Relaxed structures from a DFT study of an O vacancy near the interface of amorphous Al2O3 on amorphous InGa3Zn2O8

They can include metastable forms and reference structures, such as a clean host or a free molecule. Learned potentials proposed many of the starting structures, and made any amorphous part.

A reaction's end (Al52Ga30HIn10O157Zn20, charge +1), relaxed in r2SCAN:
270
Lattice="11 0 0 0 11 0 0 0 25.3497" pbc="T T T"
Ga 8.358 3.911 0.24
O 7.863 9.382 0.226
O 0.275 9.907 0.28
In 2.513 3.912 0.433
Zn 7.553 0.332 0.727
Zn 3.596 0.69 0.69
O 5.606 7.195 0.729
Ga 9.581 9.096 0.927
Ga 5.54 5.237 0.966
Ga 3.431 7.346 1.007
O 5.793 3.201 1.214
O 3.681 5.473 1.166
O 8.938 5.469 1.171
O 1.51 7.731 1.198
In 10.975 6.195 1.255
O 8.972 2.829 1.623
O 2.986 2.304 1.678
Zn 10.921 2.875 1.697
O 3.292 10.101 1.716
O 0.353 0.993 1.761
Zn 1.439 9.716 1.894
O 8.974 10.56 2.141
O 6.268 0.37 2.199
O 0.774 4.471 2.333
O 9.858 7.804 2.325
Ga 6.037 2.115 2.634
O 6.006 5.518 2.806
Zn 8.296 6.418 2.779
O 3.923 7.826 2.784
O 7.251 8.011 3.113
Ga 10.277 0.394 3.156
Zn 8.689 3.703 3.278
Ga 5.615 7.296 3.329
Ga 3.854 9.873 3.436
Ga 2.823 2.038 3.46
In 7.283 10.025 3.48
O 0.374 9.85 3.59
O 4.643 2.572 3.875
Zn 4.763 4.603 3.912
O 0.944 6.731 3.876
Ga 10.71 8.092 3.949
O 7.269 2.489 3.962
O 2.882 0.365 4.112
Ga 1.257 4.828 4.081
O 10.005 1.879 4.276
O 8.723 5.259 4.325
Zn 2.786 7.154 4.332
O 5.412 9.787 4.401
O 1.748 2.961 4.59
O 3.099 5.227 4.699
O 8.651 10.716 4.935
O 2.939 8.935 5.036
Zn 1.605 10.388 5.095
Ga 8.311 1.559 5.217
O 5.145 7.241 5.161
Ga 5.487 2.487 5.572
O 5.896 4.297 5.64
O 10.035 8.034 5.625
Zn 10.718 2.916 5.846
O 0.513 4.718 5.829
Ga 4.607 8.875 5.965
O 6.655 1.189 6.137
In 7.812 5.006 6.227
Zn 4.799 5.888 6.418
O 8.771 2.886 6.522
In 2.441 3.896 6.532
Zn 10.742 6.362 6.559
O 4.044 2.466 6.747
In 9.122 9.609 6.685
O 0.576 10.345 6.665
O 4.523 10.464 6.993
O 7.083 9.199 7.19
O 0.951 2.489 7.443
O 1.365 7.066 7.41
Ga 6.297 10.838 7.378
O 9.19 5.802 7.504
Zn 1.526 0.625 7.735
O 6.314 6.053 7.663
Ga 0.905 8.771 7.685
O 3.65 5.115 7.777
O 4.208 8.059 7.788
O 8.856 0.256 8.121
O 10.171 8.834 8.381
Ga 4.439 1.939 8.458
In 8.022 2.21 8.495
O 6.11 1.171 8.717
Zn 2.86 6.737 8.691
In 6.18 7.87 8.745
Ga 3.855 9.803 8.675
O 3.133 0.759 8.889
Ga 5.43 4.857 8.928
O 2.029 9.526 8.888
O 7.106 4.005 9.02
Ga 0.332 2.737 9.201
Zn 8.811 5.051 9.2
O 9.629 3.235 9.582
O 5.467 9.718 9.641
O 0.249 0.894 9.705
O 4.488 3.316 9.678
Ga 9.581 0.008 9.844
O 1.547 3.964 9.846
Ga 9.544 7.966 9.813
O 4.9 6.316 10.007
O 7.781 7.562 10.001
Zn 1.892 0.034 10.343
O 9.995 6.274 10.427
Zn 6.295 0.244 10.582
O 8.192 1.053 10.593
O 2.07 6.919 10.612
Ga 3.035 3.33 10.787
O 9.858 9.492 10.956
In 0.717 5.395 11.225
O 2.987 9.807 11.306
O 2.441 1.733 11.493
Zn 8.187 6.427 11.541
In 9.084 2.636 11.802
Ga 4.393 6.274 11.76
Ga 2.206 8.289 11.867
O 8.059 4.537 12.021
O 3.375 4.675 12.031
O 5.339 1.011 12.089
O 10.9 3.599 12.154
Zn 3.703 0.149 12.509
O 6.127 6.469 12.587
O 10.343 1.028 12.78
Ga 1.099 1.506 12.79
Ga 9.883 9.124 12.797
O 3.572 7.489 12.924
O 8.512 7.817 12.936
O 0.648 8.337 12.989
Al 6.883 4.929 13.219
O 0.657 5.674 13.33
Ga 6.228 1.904 13.407
O 2.009 0.039 13.508
O 5.689 3.675 13.465
O 8.046 1.903 13.558
Ga 6.791 8.139 13.61
Zn 3.761 3.975 13.762
O 6.545 9.925 13.771
Al 0.232 4.071 13.901
O 1.522 2.82 13.979
Al 0.7 7.1 14.301
O 9.704 9.992 14.397
Ga 9.41 0.896 14.511
H 9.698 4.014 14.584
O 7.415 5.63 14.758
Al 3.756 7.493 14.762
O 4.173 5.671 14.997
O 5.562 1.379 15.11
O 5.725 7.59 15.099
O 3.389 9.269 15.101
Al 2.035 10.453 15.143
O 2.108 6.847 15.277
O 10.306 7.28 15.33
Al 6.49 10.813 15.276
O 3.302 3.418 15.602
O 10.576 1.949 15.733
Al 5.799 5.794 15.735
Al 8.722 6.503 15.709
Al 1.551 2.509 15.802
O 0.852 4.298 15.802
O 8.092 0.294 15.911
Al 2.545 5.169 15.881
Al 9.944 9.005 15.931
O 2.326 0.937 16.048
O 8.238 8.231 16.032
O 0.684 9.652 16.025
Al 4.83 2.67 16.19
Al 9.873 3.517 16.391
O 5.851 4.111 16.488
O 5.755 9.807 16.508
Al 4.1 9.329 16.744
O 9.036 5.121 16.785
Al 6.599 8.229 16.761
O 8.181 2.809 16.914
O 4.162 7.62 17.075
O 6.773 6.377 17.165
Al 7.411 4.354 17.322
Al 8.045 1.155 17.463
O 2.65 5.306 17.622
O 2.94 10.172 17.639
O 4.391 1.916 17.677
O 1.619 2.576 17.762
Al 1.185 9.611 17.765
Al 2.761 1.002 17.925
O 10.267 9.107 18.101
O 10.387 3.449 18.186
Al 2.954 6.976 18.183
O 1.481 7.94 18.218
O 6.624 0.596 18.34
Al 1.313 4.326 18.394
O 9.466 0.801 18.462
O 6.952 8.533 18.472
O 0.993 0.216 18.578
Al 0.014 1.799 18.565
O 0.206 5.695 18.577
Al 7.347 6.817 18.923
Al 10.847 7.41 18.945
O 7.635 4.745 19.039
Al 9.558 5.024 18.989
O 9.094 6.832 19.036
Al 5.224 1.534 19.229
Al 9.553 10.24 19.35
Al 6.471 10.048 19.409
O 4.813 9.336 19.646
O 3.475 0.915 19.681
O 3.548 6.785 19.806
O 6.059 2.894 20.136
O 1.985 4.239 20.1
O 6.053 6.409 20.064
O 8.063 10.089 20.236
O 0.573 1.903 20.259
Al 1.097 0.146 20.481
Al 6.225 4.677 20.536
O 5.798 0.445 20.633
Al 5.007 7.815 20.641
O 2.191 9.723 20.585
O 9.882 4.685 20.699
O 0.283 7.471 20.667
Al 3.872 10.445 20.693
O 10.545 10.325 20.77
Al 3.036 5.492 20.865
Al 1.4 3.022 21.281
O 4.465 4.588 21.401
Al 6.663 1.795 21.5
Al 1.819 8.146 21.543
Al 0.138 5.821 21.568
O 6.369 8.564 21.58
O 3.692 8.211 21.886
Al 7.705 9.57 21.901
O 8.341 2.344 21.981
O 7.271 4.88 22.03
O 1.894 6.255 21.96
Al 8.948 4.203 22.163
O 1.111 0.404 22.273
O 2.782 2.442 22.271
O 0.513 3.989 22.418
O 4.007 10.923 22.496
Al 10.72 10.183 22.597
Al 4.223 3.386 22.683
O 9.194 9.061 22.725
O 7.191 0.106 22.849
O 9.86 6.036 22.779
O 5.712 2.45 22.855
O 0.907 8.83 23.038
Al 2.577 0.817 23.06
Al 6.652 5.772 23.448
O 5.077 6.39 23.417
Al 8.534 1.365 23.477
Al 4.289 7.913 23.493
Al 5.464 10.812 23.544
Al 9.323 7.478 23.561
O 10.038 0.485 23.875
O 9.319 3.768 23.954
O 7.652 7.118 24.049
Al 0.084 3.979 24.091
O 5.469 9.143 24.138
O 4.109 3.495 24.439
O 2.959 8.022 24.643
O 2.154 0.559 24.712
Al 5.765 2.603 24.784
O 6.693 4.585 24.829
Al 1.13 8.394 24.788
O 5.175 0.871 24.919
O 7.586 1.919 24.878
O 0.966 5.182 25.01
O 10.341 7.709 24.997
O 0.56 2.607 25.096
Al 6.654 8.202 25.078
Al 0.445 0.762 25.241

A reaction's end (Al52Ga30HIn10O157Zn20, charge +1), relaxed in r2SCAN:
270
Lattice="11 0 0 0 11 0 0 0 25.3497" pbc="T T T"
Ga 8.359 3.894 0.232
O 7.86 9.373 0.236
O 0.284 9.9 0.28
In 2.517 3.904 0.414
Zn 7.532 0.321 0.716
Zn 3.602 0.694 0.686
O 5.62 7.183 0.752
Ga 9.582 9.095 0.929
Ga 5.544 5.227 0.965
Ga 3.422 7.329 1.016
O 5.785 3.194 1.21
O 3.684 5.461 1.17
O 8.928 5.457 1.174
O 1.505 7.719 1.21
In 10.963 6.187 1.255
O 8.979 2.822 1.622
O 0.362 0.996 1.746
O 2.987 2.31 1.68
Zn 10.928 2.879 1.684
O 3.295 10.116 1.729
Zn 1.448 9.707 1.889
O 8.973 10.556 2.146
O 6.263 0.366 2.203
O 9.855 7.801 2.333
O 0.756 4.477 2.351
Ga 6.031 2.112 2.633
O 6.006 5.506 2.81
Zn 8.293 6.425 2.772
O 3.919 7.83 2.782
Ga 10.287 0.398 3.132
O 7.246 8.01 3.129
Zn 8.682 3.716 3.261
Ga 5.61 7.287 3.311
Ga 3.856 9.888 3.447
Ga 2.815 2.043 3.46
In 7.281 10.024 3.481
O 0.373 9.85 3.583
O 4.64 2.57 3.881
Zn 4.752 4.6 3.907
O 0.945 6.738 3.906
O 7.268 2.491 3.955
Ga 10.707 8.096 3.954
O 2.878 0.376 4.125
Ga 1.253 4.835 4.092
O 10.013 1.86 4.27
O 8.727 5.265 4.317
Zn 2.793 7.159 4.336
O 5.41 9.816 4.422
O 1.744 2.963 4.599
O 3.097 5.226 4.705
O 2.936 8.944 5.039
O 8.62 10.716 4.958
O 5.133 7.252 5.149
Zn 1.593 10.389 5.087
Ga 8.315 1.565 5.2
Ga 5.477 2.497 5.58
O 5.896 4.303 5.638
O 10.048 8.053 5.639
Zn 10.739 2.9 5.829
O 0.517 4.717 5.846
Ga 4.601 8.883 5.969
O 6.667 1.23 6.174
In 7.817 5.015 6.213
Zn 4.808 5.895 6.405
O 8.786 2.897 6.494
In 2.438 3.898 6.548
Zn 10.751 6.368 6.559
In 9.114 9.615 6.698
O 0.587 10.365 6.673
O 4.043 2.465 6.769
O 4.512 10.477 7.011
O 7.076 9.209 7.206
O 0.948 2.469 7.444
O 1.36 7.08 7.43
Ga 6.289 10.848 7.368
O 9.185 5.824 7.494
Zn 1.591 0.634 7.706
O 6.32 6.066 7.653
Ga 0.905 8.79 7.686
O 3.664 5.119 7.771
O 4.212 8.069 7.784
O 8.846 0.262 8.143
In 8.005 2.212 8.435
O 10.177 8.872 8.404
Ga 4.449 1.944 8.482
O 6.11 1.153 8.739
Zn 2.877 6.749 8.675
Ga 3.858 9.802 8.692
In 6.188 7.868 8.755
O 3.134 0.778 8.929
Ga 5.426 4.863 8.91
O 2.03 9.547 8.889
O 7.096 4 8.989
Ga 0.319 2.733 9.2
Zn 8.802 5.061 9.178
O 9.597 3.226 9.536
O 4.499 3.324 9.7
O 5.448 9.688 9.681
O 0.211 0.919 9.785
O 1.56 3.968 9.787
Ga 9.569 7.967 9.822
Ga 9.563 10.997 9.861
O 4.901 6.324 9.988
O 7.806 7.548 9.995
Zn 1.851 0.044 10.349
O 10.03 6.268 10.42
Zn 6.287 0.213 10.589
O 2.127 6.939 10.618
O 8.174 1.024 10.651
Ga 3.022 3.338 10.775
O 9.86 9.488 10.99
In 0.779 5.398 11.204
O 2.94 9.833 11.33
O 2.418 1.776 11.546
Zn 8.244 6.428 11.542
In 9.058 2.65 11.72
Ga 4.343 6.314 11.725
Ga 2.196 8.303 11.892
O 10.931 3.51 12.013
O 8.029 4.539 12
O 3.301 4.716 12.01
O 5.272 0.998 12.059
Zn 3.604 0.195 12.519
O 6.098 6.519 12.547
Ga 1.036 1.614 12.818
Ga 9.883 9.091 12.832
O 10.256 1.097 12.923
O 3.556 7.497 12.941
O 8.515 7.793 12.96
O 0.639 8.29 12.994
Al 6.826 4.987 13.165
O 0.512 5.611 13.304
Ga 6.033 1.965 13.364
O 5.61 3.744 13.404
O 1.911 0.101 13.524
O 7.909 2.051 13.578
Ga 6.776 8.149 13.589
O 6.6 9.951 13.729
Al 10.928 4.013 13.786
Zn 3.68 4.069 13.763
O 1.353 2.92 14.073
H 8.143 2.793 14.184
Al 0.676 7.026 14.28
O 9.762 9.925 14.462
Ga 9.618 0.797 14.691
O 7.391 5.618 14.725
Al 3.743 7.492 14.79
O 4.176 5.678 15.017
O 5.542 1.394 15.085
O 5.731 7.599 15.081
O 3.378 9.291 15.071
Al 2.026 10.477 15.146
O 2.09 6.791 15.243
Al 6.519 10.837 15.232
O 10.334 7.242 15.359
O 3.289 3.422 15.585
Al 5.804 5.79 15.731
Al 8.738 6.465 15.66
O 8.117 0.346 15.871
O 10.647 1.855 15.938
Al 1.537 2.514 15.87
Al 2.549 5.161 15.941
O 2.37 0.95 16.047
O 8.258 8.191 16.025
Al 9.991 8.932 16.013
O 0.716 9.651 16.055
Al 4.811 2.677 16.194
O 0.897 4.269 16.19
Al 9.935 3.538 16.419
O 5.865 4.095 16.462
O 5.784 9.821 16.456
Al 6.616 8.228 16.733
Al 4.12 9.367 16.701
O 9.02 5.119 16.782
O 8.194 2.802 16.91
O 4.136 7.654 17.022
O 6.74 6.374 17.166
Al 7.417 4.339 17.321
Al 8.062 1.157 17.471
O 2.977 10.178 17.649
O 4.409 1.921 17.684
O 2.733 5.333 17.667
O 1.649 2.512 17.836
Al 1.231 9.605 17.782
Al 2.782 1.002 17.951
O 10.255 9.075 18.073
O 10.369 3.43 18.236
Al 2.988 7.004 18.197
O 1.493 7.937 18.236
O 6.633 0.582 18.321
Al 1.285 4.332 18.27
O 6.949 8.539 18.445
O 9.463 0.768 18.476
O 0.991 0.177 18.604
Al 0.022 1.778 18.569
O 0.19 5.7 18.563
Al 7.343 6.82 18.91
O 7.627 4.739 19.036
Al 9.558 5.016 19.007
Al 10.848 7.395 18.952
O 9.085 6.829 19.059
Al 5.242 1.528 19.233
Al 6.482 10.049 19.399
Al 9.554 10.207 19.35
O 3.511 0.897 19.689
O 4.839 9.327 19.674
O 3.567 6.811 19.824
O 6.069 2.894 20.133
O 1.955 4.249 20.054
O 6.064 6.416 20.068
O 8.064 10.039 20.238
O 0.558 1.868 20.281
Al 1.082 0.121 20.496
Al 6.231 4.68 20.526
O 5.844 0.445 20.63
O 2.195 9.709 20.588
O 9.875 4.684 20.714
O 0.286 7.459 20.672
Al 5.018 7.808 20.672
Al 3.871 10.424 20.702
Al 3.026 5.475 20.82
O 10.54 10.286 20.778
Al 1.398 3.032 21.238
O 4.461 4.585 21.381
Al 6.672 1.804 21.497
Al 1.828 8.127 21.546
Al 0.15 5.806 21.569
O 6.368 8.535 21.639
O 1.91 6.242 21.947
O 3.695 8.222 21.907
Al 7.707 9.551 21.912
O 8.345 2.336 21.989
O 7.269 4.875 22.032
O 2.776 2.434 22.243
Al 8.944 4.194 22.167
O 1.112 0.362 22.289
O 0.533 3.988 22.41
O 4.019 10.926 22.494
Al 10.721 10.154 22.605
Al 4.216 3.38 22.661
O 9.194 9.045 22.741
O 5.711 2.45 22.849
O 9.883 6.025 22.798
O 7.201 0.086 22.867
Al 2.579 0.817 23.049
O 0.905 8.798 23.045
Al 6.651 5.766 23.449
O 5.074 6.382 23.442
Al 8.535 1.346 23.478
Al 4.29 7.907 23.507
Al 5.47 10.799 23.548
Al 9.328 7.462 23.57
O 10.041 0.473 23.883
O 9.326 3.764 23.953
Al 0.091 3.985 24.078
O 7.657 7.102 24.061
O 5.461 9.138 24.167
O 4.104 3.485 24.422
O 2.166 0.567 24.708
O 2.959 8.011 24.658
Al 5.765 2.604 24.772
O 6.692 4.57 24.826
Al 1.129 8.379 24.794
O 5.187 0.868 24.92
O 7.59 1.918 24.878
O 0.967 5.182 25.015
O 10.337 7.702 25.012
O 0.568 2.611 25.086
Al 6.656 8.19 25.085
Al 0.452 0.76 25.227

A reaction's end (Al52Ga30HIn10O157Zn20, charge +1), relaxed in r2SCAN:
270
Lattice="11 0 0 0 11 0 0 0 25.3497" pbc="T T T"
Ga 8.363 3.915 0.239
O 7.868 9.382 0.223
O 0.281 9.907 0.286
In 2.516 3.903 0.438
Zn 7.564 0.334 0.73
Zn 3.605 0.678 0.689
O 5.603 7.192 0.72
Ga 9.584 9.094 0.932
Ga 5.54 5.234 0.965
Ga 3.438 7.341 1.005
O 5.795 3.196 1.212
O 3.683 5.468 1.165
O 8.944 5.473 1.164
O 1.515 7.728 1.198
In 10.981 6.195 1.261
O 8.972 2.828 1.619
O 2.989 2.292 1.678
Zn 10.918 2.871 1.698
O 3.29 10.099 1.726
O 0.356 0.991 1.765
Zn 1.439 9.7 1.905
O 8.973 10.557 2.144
O 6.264 0.358 2.192
O 0.777 4.464 2.332
O 9.857 7.801 2.33
Ga 6.028 2.102 2.629
O 6.001 5.512 2.805
Zn 8.293 6.412 2.772
O 3.923 7.818 2.784
O 7.245 8.003 3.108
Ga 10.281 0.385 3.157
Zn 8.68 3.69 3.279
Ga 5.611 7.288 3.341
Ga 3.845 9.865 3.448
Ga 2.81 2.018 3.459
In 7.276 10.016 3.481
O 0.365 9.834 3.595
O 4.633 2.553 3.87
Zn 4.754 4.587 3.902
O 0.93 6.72 3.876
O 7.265 2.47 3.952
Ga 10.693 8.078 3.966
O 2.859 0.349 4.127
Ga 1.25 4.816 4.083
O 9.997 1.863 4.278
O 8.714 5.251 4.316
Zn 2.776 7.141 4.32
O 5.405 9.775 4.407
O 1.74 2.948 4.587
O 3.091 5.215 4.686
O 8.639 10.694 4.944
O 2.932 8.918 5.035
Zn 1.586 10.356 5.111
Ga 8.3 1.538 5.212
O 5.143 7.227 5.168
Ga 5.472 2.469 5.568
O 5.887 4.278 5.629
O 10.025 8.015 5.647
Zn 10.704 2.9 5.849
O 0.507 4.699 5.833
Ga 4.596 8.858 5.973
O 6.641 1.172 6.127
In 7.8 4.998 6.217
Zn 4.785 5.863 6.412
O 8.755 2.871 6.51
In 2.429 3.872 6.53
Zn 10.729 6.332 6.586
O 4.032 2.445 6.745
In 9.107 9.591 6.704
O 0.537 10.319 6.674
O 4.509 10.455 6.995
O 7.069 9.184 7.203
O 0.941 2.446 7.44
O 1.335 7.057 7.439
Ga 6.285 10.827 7.373
O 9.176 5.752 7.505
Zn 1.548 0.589 7.711
O 6.299 6.023 7.658
Ga 0.849 8.751 7.724
O 3.628 5.095 7.761
O 4.193 8.05 7.788
O 8.832 0.26 8.12
Ga 4.43 1.932 8.46
In 8.013 2.224 8.478
O 10.124 8.849 8.457
O 6.106 1.168 8.708
Zn 2.856 6.714 8.695
Ga 3.842 9.789 8.675
In 6.163 7.842 8.756
O 3.127 0.756 8.9
Ga 5.42 4.842 8.938
O 2.005 9.557 8.86
O 7.099 4.001 9.077
Ga 0.333 2.721 9.193
Zn 8.761 5.114 9.253
O 9.626 3.231 9.561
O 5.456 9.7 9.639
O 4.479 3.305 9.678
O 0.202 0.899 9.777
O 1.55 3.956 9.826
Ga 9.553 10.96 9.829
Ga 9.52 7.925 9.899
O 4.844 6.306 9.975
O 7.769 7.438 9.981
Zn 1.859 0.033 10.332
O 10.001 6.237 10.425
Zn 6.284 0.226 10.553
O 8.176 1.023 10.615
O 2.028 6.946 10.583
Ga 3.034 3.351 10.797
O 9.808 9.486 11.001
In 0.715 5.398 11.196
O 2.952 9.805 11.292
O 2.414 1.751 11.498
In 9.123 2.637 11.688
Zn 7.88 6.405 11.67
Ga 4.438 6.348 11.768
Ga 2.172 8.286 11.86
O 5.275 0.986 12.037
O 3.404 4.713 12.014
O 10.973 3.534 12.131
O 8.149 4.527 12.057
O 6.088 6.864 12.435
Zn 3.608 0.177 12.481
Ga 1.026 1.565 12.762
Ga 9.858 9.113 12.85
O 10.227 1.104 12.869
O 3.486 7.478 12.947
O 8.507 7.843 12.996
O 0.631 8.344 12.994
O 0.645 5.667 13.31
Ga 6.109 1.851 13.37
O 1.912 0.062 13.487
O 5.724 3.672 13.51
Ga 6.736 8.254 13.518
O 7.928 2.332 13.612
Al 7.436 4.159 13.587
Zn 3.848 4.092 13.75
O 6.59 10.051 13.761
Al 0.246 4.068 13.881
O 1.49 2.803 14.01
Al 0.717 7.095 14.279
O 9.745 10.015 14.457
Ga 9.49 0.911 14.613
H 9.695 4.003 14.551
O 7.506 5.531 14.725
Al 3.753 7.511 14.773
O 4.19 5.704 14.994
O 5.524 1.377 15.104
O 5.784 7.602 15.072
O 3.406 9.307 15.079
Al 2.035 10.477 15.12
O 2.106 6.848 15.282
O 10.345 7.287 15.33
Al 6.494 10.856 15.297
O 3.298 3.455 15.58
Al 5.868 5.785 15.599
Al 8.755 6.526 15.678
O 10.597 1.967 15.805
Al 1.572 2.522 15.809
O 0.825 4.308 15.814
O 8.091 0.415 15.872
Al 2.55 5.184 15.882
O 2.353 0.951 16.04
Al 9.995 8.992 15.971
O 0.727 9.661 16.04
O 8.283 8.24 16.059
Al 4.826 2.704 16.169
Al 9.94 3.573 16.437
O 5.891 4.114 16.421
O 5.782 9.811 16.496
Al 6.619 8.218 16.723
Al 4.117 9.358 16.725
O 9.088 5.165 16.785
O 8.223 2.873 16.926
O 4.147 7.647 17.033
O 6.798 6.358 17.11
Al 7.428 4.423 17.297
Al 8.065 1.221 17.468
O 2.655 5.32 17.621
O 2.978 10.198 17.65
O 4.41 1.954 17.666
O 1.643 2.592 17.761
Al 1.23 9.632 17.771
Al 2.788 1.025 17.922
O 10.283 9.125 18.087
O 10.425 3.477 18.22
Al 2.97 6.993 18.171
O 1.499 7.962 18.231
O 6.643 0.617 18.311
Al 1.326 4.344 18.411
O 6.939 8.524 18.446
O 9.481 0.823 18.455
O 1.012 0.232 18.578
Al 0.039 1.813 18.565
O 0.225 5.721 18.596
Al 7.358 6.823 18.907
O 7.652 4.78 19.025
Al 9.572 5.056 19.002
O 9.107 6.861 19.046
Al 10.863 7.434 18.954
Al 5.246 1.56 19.216
Al 9.566 10.256 19.338
Al 6.482 10.056 19.378
O 4.828 9.35 19.644
O 3.503 0.94 19.67
O 3.564 6.796 19.795
O 6.085 2.913 20.128
O 2.002 4.249 20.106
O 6.063 6.421 20.052
O 8.07 10.081 20.209
O 0.591 1.915 20.26
Al 1.104 0.158 20.485
Al 6.235 4.695 20.536
O 5.824 0.462 20.611
Al 5.02 7.827 20.637
O 2.208 9.744 20.583
O 9.89 4.703 20.706
O 0.292 7.495 20.676
Al 3.891 10.468 20.68
O 10.55 10.339 20.765
Al 3.051 5.508 20.861
Al 1.413 3.034 21.286
O 4.477 4.596 21.397
Al 6.676 1.808 21.495
Al 1.832 8.163 21.545
Al 0.147 5.839 21.575
O 6.378 8.566 21.583
O 3.701 8.215 21.883
Al 7.715 9.575 21.884
O 8.354 2.353 21.98
O 7.281 4.891 22.029
O 1.905 6.267 21.955
Al 8.959 4.215 22.168
O 1.118 0.412 22.275
O 2.792 2.448 22.272
O 0.522 3.999 22.421
O 4.022 10.935 22.483
Al 10.727 10.19 22.597
Al 4.232 3.396 22.682
O 9.2 9.066 22.716
O 7.2 0.111 22.835
O 5.721 2.46 22.849
O 9.868 6.047 22.784
O 0.917 8.841 23.04
Al 2.589 0.821 23.059
Al 6.657 5.776 23.45
O 5.08 6.389 23.411
Al 8.541 1.366 23.474
Al 4.295 7.913 23.491
Al 5.475 10.812 23.538
Al 9.325 7.487 23.564
O 10.045 0.485 23.874
O 9.327 3.773 23.955
Al 0.093 3.979 24.095
O 7.655 7.122 24.05
O 5.472 9.146 24.137
O 4.116 3.498 24.439
O 2.964 8.021 24.641
O 2.163 0.555 24.709
Al 5.77 2.603 24.781
O 6.698 4.586 24.829
Al 1.135 8.397 24.79
O 5.177 0.873 24.909
O 7.59 1.916 24.874
O 0.972 5.181 25.015
O 10.345 7.715 24.998
O 0.568 2.604 25.096
Al 6.656 8.205 25.08
Al 0.455 0.759 25.245
